Relaxed structures: P63/mmc Cr2AlC(0001) on P63/mmc Ti3Al(0001)

4 cells of Cr2AlC(0001) on 1 of Ti3Al(0001), with [2-1-10] along [11-20]; the film is strained by +1.6% and +1.6% in the plane and −1.4% along its normal. The learned potential PET-MAD placed the film on the substrate, for up to three pairs of terminations. DFT then relaxed up to 6 Å on each side of the interface, with the rest of the substrate held and the rest of the film rigid, and the same atoms of each slab alone.

The strained slab of P63/mmc Cr2AlC(0001) alone (8 Al, 8 C and 16 Cr atoms), relaxed in r2SCAN+rVV10:
32
Lattice="5.7405 0 0 -2.8702 4.9714 0 0 0 24" pbc="T T F"
Cr -1.433 2.483 6.787
Cr 1.437 2.483 6.787
Cr -2.869 4.969 6.787
Cr 0.002 4.969 6.787
C 0.002 1.655 7.774
C 2.872 1.655 7.773
C -1.433 4.141 7.773
C 1.437 4.14 7.773
Cr 1.434 0.828 8.847
Cr 4.304 0.828 8.847
Cr -0.001 3.313 8.847
Cr 2.869 3.313 8.847
Al -1.433 2.482 10.918
Al 1.437 2.482 10.918
Al -2.868 4.967 10.918
Al 0.002 4.967 10.918
Cr 1.436 0.823 12.983
Cr 4.306 0.823 12.983
Cr 0.001 3.309 12.983
Cr 2.871 3.309 12.983
C 0 1.653 14.048
C 2.87 1.653 14.048
C -1.435 4.138 14.048
C 1.435 4.138 14.048
Cr 1.435 2.481 15.087
Cr 4.305 2.481 15.087
Cr 0 4.967 15.087
Cr 2.87 4.967 15.087
Al 1.431 0.827 17.238
Al 4.301 0.827 17.238
Al -0.004 3.313 17.238
Al 2.866 3.313 17.238

The interface (13 Al, 8 C, 16 Cr and 15 Ti atoms), relaxed in r2SCAN+rVV10:
52
Lattice="5.7405 0 0 -2.8702 4.9714 0 0 0 35.84" pbc="T T F"
Al -0.004 3.312 6.964
Ti 1.517 0.874 7.07
Ti 4.214 0.877 7.064
Ti 2.867 3.208 7.067
Ti 0.002 1.684 9.293
Al 2.871 1.658 9.349
Ti -1.413 4.133 9.295
Ti 1.416 4.131 9.292
Ti 1.465 0.846 11.634
Ti 4.276 0.846 11.634
Al 0 3.314 11.634
Ti 2.87 3.28 11.634
Al 2.871 1.656 13.925
Ti 0.001 1.688 13.965
Ti -1.407 4.126 13.964
Ti 1.408 4.125 13.965
Ti 1.462 0.841 16.201
Ti 4.279 0.841 16.204
Al 0.001 3.311 16.248
Ti 2.871 3.281 16.202
Al 2.87 0.01 18.523
Al 1.449 2.474 18.523
Al 4.293 2.474 18.523
Al 2.872 4.966 18.522
Cr 1.436 0.821 20.572
Cr 4.309 0.822 20.571
Cr 0.002 3.308 20.565
Cr 2.873 3.31 20.572
C 0.001 1.654 21.613
C 2.871 1.652 21.616
C -1.433 4.136 21.613
C 1.434 4.136 21.613
Cr 1.435 2.481 22.661
Cr 4.306 2.481 22.661
Cr 0 4.966 22.661
Cr 2.869 4.967 22.665
Al 1.434 0.824 24.733
Al 4.304 0.824 24.733
Al -0.001 3.309 24.733
Al 2.869 3.309 24.733
Cr -1.432 2.483 26.814
Cr 1.438 2.483 26.814
Cr -2.867 4.968 26.814
Cr 0.003 4.968 26.814
C 0 1.654 27.894
C 2.871 1.654 27.894
C -1.435 4.139 27.894
C 1.436 4.139 27.894
Cr 1.436 0.824 28.87
Cr 4.306 0.824 28.87
Cr 0.001 3.309 28.87
Cr 2.871 3.309 28.87

The strained slab of P63/mmc Cr2AlC(0001) alone (8 Al, 8 C and 16 Cr atoms), relaxed in r2SCAN+rVV10:
32
Lattice="5.7405 0 0 -2.8702 4.9714 0 0 0 24" pbc="T T F"
Al -1.427 2.475 6.882
Al 1.438 2.485 6.881
Al -2.862 4.959 6.879
Al 0.003 4.967 6.879
Cr 1.436 0.819 8.932
Cr 4.307 0.817 8.932
Cr 0.001 3.305 8.933
Cr 2.872 3.304 8.933
C 0.001 1.647 9.983
C 2.871 1.647 9.983
C -1.434 4.133 9.984
C 1.436 4.133 9.984
Cr 1.435 2.476 11.033
Cr 4.306 2.475 11.033
Cr 0 4.962 11.033
Cr 2.871 4.962 11.033
Al 1.434 0.819 13.098
Al 4.304 0.819 13.098
Al -0.001 3.305 13.098
Al 2.869 3.305 13.098
Cr 1.438 2.478 15.18
Cr 4.308 2.478 15.18
Cr 0.003 4.963 15.18
Cr 2.873 4.963 15.18
C 0.001 1.649 16.259
C 2.871 1.649 16.259
C -1.434 4.134 16.259
C 1.436 4.134 16.259
Cr 1.436 0.819 17.236
Cr 4.307 0.819 17.236
Cr 0.001 3.304 17.236
Cr 2.872 3.304 17.236
